Relaxed surfaces of ScBrH2 (P21/c)

Miller indices refer to the conventional cell with roughly a = 7.5 Å, b = 5.5 Å, c = 6.6 Å, beta = 98.0°. A slab's termination, or an adsorbate's site, needn't be the most stable one. Unless it was free, the lattice is the bulk crystal's, which may come from another functional.

A (100) slab (8 Br, 16 H and 8 Sc atoms), relaxed in r2SCAN:
32
Lattice="5.515 0 0 0 6.6352 0 0 0 26.5275" pbc="T T F"
Br 5.492 1.211 7.449
Br 2.781 4.529 7.449
H 2.505 1.673 8.915
H 0.252 4.991 8.915
H 4.838 3.231 9.221
H 3.434 6.548 9.221
Sc 1.306 3.286 9.293
Sc 1.452 6.603 9.293
Sc 4.208 1.556 10.001
Sc 4.064 4.874 10.001
H 0.676 1.611 10.072
H 2.081 4.929 10.072
H 3.009 3.169 10.377
H 5.263 6.486 10.377
Br 2.734 0.313 11.843
Br 0.023 3.631 11.843
Br 5.492 0.314 14.685
Br 2.781 3.632 14.685
H 2.506 0.777 16.15
H 0.252 4.094 16.15
H 4.838 2.334 16.456
Sc 1.306 2.389 16.526
Sc 1.451 5.707 16.526
H 3.434 5.652 16.456
Sc 4.209 0.66 17.235
Sc 4.063 3.977 17.235
H 0.677 0.715 17.306
H 2.081 4.032 17.306
H 3.01 2.272 17.612
H 5.263 5.59 17.612
Br 0.023 2.734 19.079
Br 2.734 6.052 19.079
